Relaxed surfaces of CoRh2Hf3Bi3 (I-4m2)

Miller indices refer to the conventional cell with roughly a = 4.5 Å, c = 18.9 Å. A slab's termination, or an adsorbate's site, needn't be the most stable one. Unless it was free, the lattice is the bulk crystal's, which may come from another functional.

A (001) slab (12 Bi, 4 Co, 12 Hf and 8 Rh atoms), relaxed in r2SCAN with the first 22 atoms held:
36
Lattice="6.2964 0 0 0 6.2964 0 0 0 33.9972" pbc="T T F"
Bi 1.574 1.574 12.148
Bi 4.722 4.722 12.148
Hf 4.722 1.574 12.168
Hf 1.574 4.722 12.168
Rh 0 0 13.775
Rh 3.148 3.148 13.775
Hf 1.574 1.574 15.387
Bi 4.722 1.574 15.387
Bi 1.574 4.722 15.387
Hf 4.722 4.722 15.387
Rh 3.148 0 16.999
Rh 0 3.148 16.999
Bi 1.574 1.574 18.626
Hf 4.722 1.574 18.606
Hf 1.574 4.722 18.606
Bi 4.722 4.722 18.626
Co 0 0 20.136
Co 3.148 3.148 20.136
Bi 4.722 1.574 21.647
Bi 1.574 4.722 21.647
Hf 1.574 1.574 21.667
Hf 4.722 4.722 21.667
Rh 0 0 7.82
Bi 4.545 1.751 8.953
Bi 1.751 4.545 8.953
Hf 1.459 1.459 9.225
Hf 4.838 4.838 9.225
Co 3.148 0 10.667
Co 0 3.148 10.667
Rh 3.148 0 23.242
Rh 0 3.148 23.242
Hf 4.576 1.72 24.729
Hf 1.72 4.576 24.729
Bi 1.364 1.364 25.136
Bi 4.932 4.932 25.136
Rh 3.148 3.148 26.177

A (110) slab (24 Bi, 8 Co, 24 Hf and 16 Rh atoms), relaxed in r2SCAN:
72
Lattice="6.2964 0 0 0 18.9972 0 0 0 27.5929" pbc="T T F"
Rh 6.275 6.381 7.804
Rh 0.021 12.616 7.804
Co 0 0 7.981
Bi 4.507 1.713 8.817
Bi 1.807 4.583 8.758
Bi 4.489 14.415 8.758
Bi 1.79 17.284 8.817
Bi 4.555 8.217 8.88
Bi 1.741 10.78 8.88
Hf 4.856 4.936 9.191
Hf 1.441 14.061 9.191
Hf 1.461 1.336 9.26
Hf 1.332 7.833 9.322
Hf 4.964 11.164 9.322
Hf 4.836 17.662 9.26
Rh 0.016 3.179 10.626
Rh 6.28 15.818 10.626
Co 3.148 0 10.699
Rh 3.153 6.381 10.673
Rh 3.144 12.617 10.673
Co 0 9.499 10.767
Hf 4.721 1.542 12.106
Hf 1.581 4.763 12.132
Hf 4.716 14.234 12.132
Hf 1.576 17.455 12.106
Hf 4.752 7.955 12.18
Hf 1.544 11.042 12.18
Bi 1.561 1.524 12.272
Bi 4.734 4.754 12.258
Bi 1.61 7.993 12.343
Bi 4.686 11.004 12.343
Bi 1.563 14.243 12.258
Bi 4.735 17.473 12.272
Co 0 0 13.75
Rh 3.154 3.152 13.771
Rh 0.006 6.346 13.822
Co 3.148 9.499 13.842
Rh 6.291 12.651 13.822
Rh 3.142 15.845 13.771
Bi 4.759 1.506 15.25
Bi 1.586 4.744 15.335
Bi 4.71 7.974 15.321
Bi 1.587 11.023 15.321
Bi 4.711 14.253 15.335
Bi 1.538 17.492 15.25
Hf 1.604 1.544 15.412
Hf 4.693 17.453 15.412
Hf 4.729 4.735 15.461
Hf 1.573 7.956 15.487
Hf 4.724 11.041 15.487
Hf 1.567 14.262 15.461
Co 3.148 0 16.826
Rh 0.005 3.118 16.92
Co 0 9.499 16.894
Rh 6.292 15.879 16.92
Rh 3.164 6.32 16.967
Rh 3.132 12.678 16.967
Hf 4.481 1.665 18.271
Hf 4.609 8.163 18.333
Hf 1.688 10.834 18.333
Hf 1.816 17.332 18.271
Hf 1.707 4.562 18.402
Hf 4.589 14.435 18.402
Bi 1.407 1.281 18.713
Bi 4.89 17.716 18.713
Bi 4.956 4.916 18.835
Bi 1.358 7.785 18.776
Bi 4.938 11.212 18.776
Bi 1.341 14.081 18.835
Co 3.148 9.499 19.612
Rh 3.127 3.118 19.789
Rh 3.17 15.88 19.789

A (001) slab (6 Bi, 2 Co, 6 Hf and 4 Rh atoms), relaxed in r2SCAN with the first 9 atoms held:
18
Lattice="4.4523 0 0 0 4.4523 0 0 0 32.3857" pbc="T T F"
Co 2.226 2.226 12.249
Hf 2.226 0 13.78
Bi 0 2.226 13.76
Rh 0 0 15.387
Bi 2.226 0 16.999
Hf 0 2.226 16.999
Rh 2.226 2.226 18.61
Hf 2.226 0 20.217
Bi 0 2.226 20.237
Bi 0 2.226 7.24
Hf 2.226 0 7.687
Rh 0 0 9.138
Hf 0 2.226 10.684
Bi 2.226 0 10.785
Co 0 0 21.728
Bi 2.226 0 23.288
Hf 0 2.226 23.254
Rh 2.226 2.226 24.678

A (116) slab (15 Bi, 5 Co, 15 Hf and 10 Rh atoms), relaxed in r2SCAN:
45
Lattice="6.2964 0 0 0 13.395 0 0 0 24.032" pbc="T T F"
Bi 1.669 2.111 7.242
Bi 1.742 6.731 7.188
Bi 1.73 11.258 7.381
Rh 6.268 4.449 7.649
Hf 4.83 2.138 7.711
Hf 4.813 6.737 7.701
Rh 6.268 8.964 7.704
Co 6.26 0.002 7.821
Hf 4.78 11.233 7.795
Hf 1.499 4.496 9.669
Rh 3.132 6.752 9.745
Hf 1.518 8.992 9.728
Hf 1.496 13.354 9.729
Rh 3.135 2.22 9.753
Bi 4.628 4.479 9.784
Co 3.182 11.168 9.799
Bi 4.661 9.006 9.88
Bi 4.633 13.353 9.863
Bi 1.537 2.258 12.016
Hf 4.695 2.258 12.016
Rh 6.257 4.521 11.972
Bi 1.555 6.798 12.046
Hf 4.711 6.768 12.005
Co 6.24 8.955 12.016
Bi 1.555 11.113 11.986
Hf 4.711 11.143 12.027
Rh 6.257 13.389 12.06
Bi 4.628 0.037 14.248
Bi 4.633 4.558 14.169
Co 3.182 6.743 14.233
Bi 4.661 8.905 14.152
Rh 3.135 2.296 14.279
Hf 1.496 4.557 14.303
Hf 1.518 8.919 14.304
Rh 3.132 11.159 14.287
Hf 1.499 0.02 14.363
Co 6.26 4.514 16.211
Hf 4.78 6.678 16.237
Hf 4.83 2.378 16.321
Rh 6.268 8.947 16.328
Hf 4.813 11.173 16.331
Rh 6.268 0.067 16.383
Bi 1.73 6.653 16.651
Bi 1.669 2.405 16.79
Bi 1.742 11.18 16.844

A (100) slab (15 Bi, 5 Co, 15 Hf and 10 Rh atoms), relaxed in r2SCAN:
45
Lattice="4.4523 0 0 0 18.9972 0 0 0 23.9045" pbc="T T F"
Bi 2.226 4.559 7.164
Bi 2.226 17.36 7.215
Bi 2.226 10.89 7.285
Rh 0 12.716 7.624
Hf 2.226 14.212 7.625
Co 0 -0.001 7.737
Hf 2.226 1.417 7.686
Rh 0 6.397 7.652
Hf 2.226 7.889 7.729
Hf 0 4.81 9.635
Hf 0 11.104 9.648
Rh 2.226 3.16 9.696
Co 2.226 9.472 9.724
Rh 2.226 15.857 9.702
Hf 0 17.541 9.669
Bi 0 1.596 9.803
Bi 0 8.061 9.792
Bi 0 14.327 9.766
Co 0 0.051 11.952
Hf 2.226 1.563 11.952
Bi 2.226 4.765 11.952
Rh 0 6.391 11.952
Hf 2.226 7.955 11.952
Bi 2.226 11.023 11.952
Rh 0 12.68 11.952
Hf 2.226 14.273 11.952
Bi 2.226 17.517 11.952
Bi 0 1.596 14.101
Bi 0 8.061 14.113
Bi 0 14.327 14.138
Rh 2.226 3.16 14.208
Co 2.226 9.472 14.18
Rh 2.226 15.857 14.203
Hf 0 17.541 14.236
Hf 0 4.81 14.27
Hf 0 11.104 14.257
Co 0 -0.001 16.168
Hf 2.226 1.417 16.218
Hf 2.226 7.889 16.176
Rh 0 6.397 16.253
Rh 0 12.716 16.281
Hf 2.226 14.212 16.28
Bi 2.226 10.89 16.619
Bi 2.226 4.559 16.741
Bi 2.226 17.36 16.689

A (101) slab (9 Bi, 3 Co, 9 Hf and 6 Rh atoms), relaxed in r2SCAN with the first 9 atoms held:
27
Lattice="4.4523 0 0 -2.2261 9.756 0 0 0 27.2654" pbc="T T F"
Bi 0 6.253 11.835
Co 2.226 7.724 12.18
Hf 0 9.214 12.529
Bi 2.226 2.592 13.263
Rh 0 4.161 13.631
Hf 2.226 5.726 13.998
Bi 2.226 8.687 14.692
Rh 2.226 0.515 15.063
Hf 0 2.084 15.431
Bi 0 7.37 7.448
Co 2.226 8.697 8.069
Hf 2.226 0.46 8.349
Bi 2.226 3.514 8.594
Rh 0 5.196 9.307
Hf 2.226 6.694 9.633
Bi 2.226 9.72 10.455
Rh 2.226 1.551 10.71
Hf 0 3.166 10.996
Bi 0 5.259 16.167
Co 2.226 6.676 16.527
Hf 0 8.222 16.926
Bi 2.226 1.668 17.547
Rh 0 3.177 18
Hf 2.226 4.768 18.266
Bi 2.226 7.572 19.227
Rh 0 9.372 19.26
Hf 0 1.009 19.559

A (112) slab (12 Bi, 4 Co, 12 Hf and 8 Rh atoms), relaxed in r2SCAN with the first 18 atoms held:
36
Lattice="6.2964 0 0 0 10.0068 0 0 0 27.9406" pbc="T T F"
Rh 0 1.988 11.476
Hf 1.574 7.068 11.501
Bi 4.722 7.087 11.507
Rh 3.148 5.047 12.49
Bi 1.574 9.955 12.458
Hf 4.722 9.974 12.464
Hf 1.574 3.022 13.477
Bi 4.722 3.022 13.477
Co 0 8.026 13.477
Rh 3.148 0.997 14.464
Bi 1.574 6.097 14.496
Hf 4.722 6.078 14.489
Bi 4.722 8.965 15.446
Rh 0 4.057 15.478
Hf 1.574 8.984 15.452
Bi 1.574 2.032 16.465
Hf 4.722 2.032 16.465
Co 3.148 7.035 16.465
Co 0.171 9.854 7.927
Bi 1.951 7.895 8.283
Hf 4.969 8.284 8.813
Bi 4.619 1.227 9.274
Hf 1.555 0.752 9.574
Rh 0.069 6.103 9.648
Bi 1.735 3.942 10.211
Hf 4.827 4.06 10.562
Co 3.233 9.049 10.554
Hf 1.728 5.066 17.372
Rh 0.063 9.976 17.424
Bi 4.823 5.156 17.681
Rh 3.242 2.949 18.337
Hf 4.637 8.13 18.337
Bi 1.509 7.758 18.622
Hf 1.857 0.827 19.219
Bi 5.119 1.229 19.766
Rh 3.349 9.132 20.187

A (114) slab (24 Bi, 8 Co, 24 Hf and 16 Rh atoms), relaxed in r2SCAN:
72
Lattice="6.2964 0 0 0 22.792 0 0 0 25.4962" pbc="T T F"
Bi 1.93 20.548 7.683
Bi 4.881 9.318 7.849
Co 0.144 22.464 7.833
Hf 1.545 9.262 8.312
Hf 4.941 20.708 8.294
Bi 1.79 16.154 8.446
Bi 4.81 4.831 8.476
Rh 0.048 18.415 8.54
Rh 3.048 7.106 8.57
Hf 1.567 4.933 8.987
Hf 4.847 16.285 8.971
Rh 2.979 2.786 9.345
Rh 6.272 14.083 9.355
Bi 4.631 0.601 9.484
Bi 1.654 11.895 9.503
Hf 1.522 0.25 9.717
Hf 4.831 11.717 9.766
Co 0.053 9.689 10.213
Co 3.195 21.046 10.175
Hf 4.637 7.503 10.53
Hf 1.566 18.902 10.483
Bi 4.697 18.905 10.679
Bi 1.487 7.515 10.755
Rh 6.204 5.32 11.002
Rh 3.159 16.675 10.973
Hf 4.537 3.163 11.359
Hf 1.519 14.53 11.356
Bi 1.377 3.04 11.474
Bi 4.662 14.443 11.478
Rh 6.151 0.843 11.86
Rh 3.144 12.247 11.859
Hf 4.637 21.524 12.225
Bi 4.704 10.007 12.338
Hf 1.569 10.124 12.289
Bi 1.485 21.405 12.287
Co 3.112 7.947 12.744
Co 6.26 19.284 12.752
Bi 4.634 5.825 13.21
Hf 4.717 17.107 13.208
Bi 1.556 17.223 13.158
Hf 1.489 5.706 13.272
Rh 3.003 3.595 13.636
Rh 6.292 14.983 13.637
Bi 4.526 1.399 14.022
Bi 1.514 12.787 14.019
Hf 1.389 1.275 14.137
Hf 4.668 12.7 14.14
Rh 0.011 10.556 14.523
Rh 3.056 21.91 14.495
Bi 4.635 19.716 14.741
Bi 1.549 8.325 14.818
Hf 4.715 8.329 15.013
Hf 1.488 19.727 14.967
Co 0.047 6.184 15.321
Co 3.201 17.542 15.283
Hf 1.683 15.513 15.73
Hf 4.67 4.188 15.78
Bi 1.483 3.837 16.012
Bi 4.802 15.335 15.993
Rh 3.124 13.148 16.142
Rh 6.127 1.652 16.151
Hf 1.699 10.946 16.526
Hf 4.715 22.297 16.509
Rh 6.197 20.125 16.926
Rh 3.196 8.816 16.956
Bi 1.661 22.399 17.02
Bi 4.938 11.077 17.051
Hf 1.793 6.522 17.202
Hf 4.693 17.969 17.184
Bi 1.732 17.912 17.648
Co 3.292 4.767 17.663
Bi 5.078 6.683 17.813
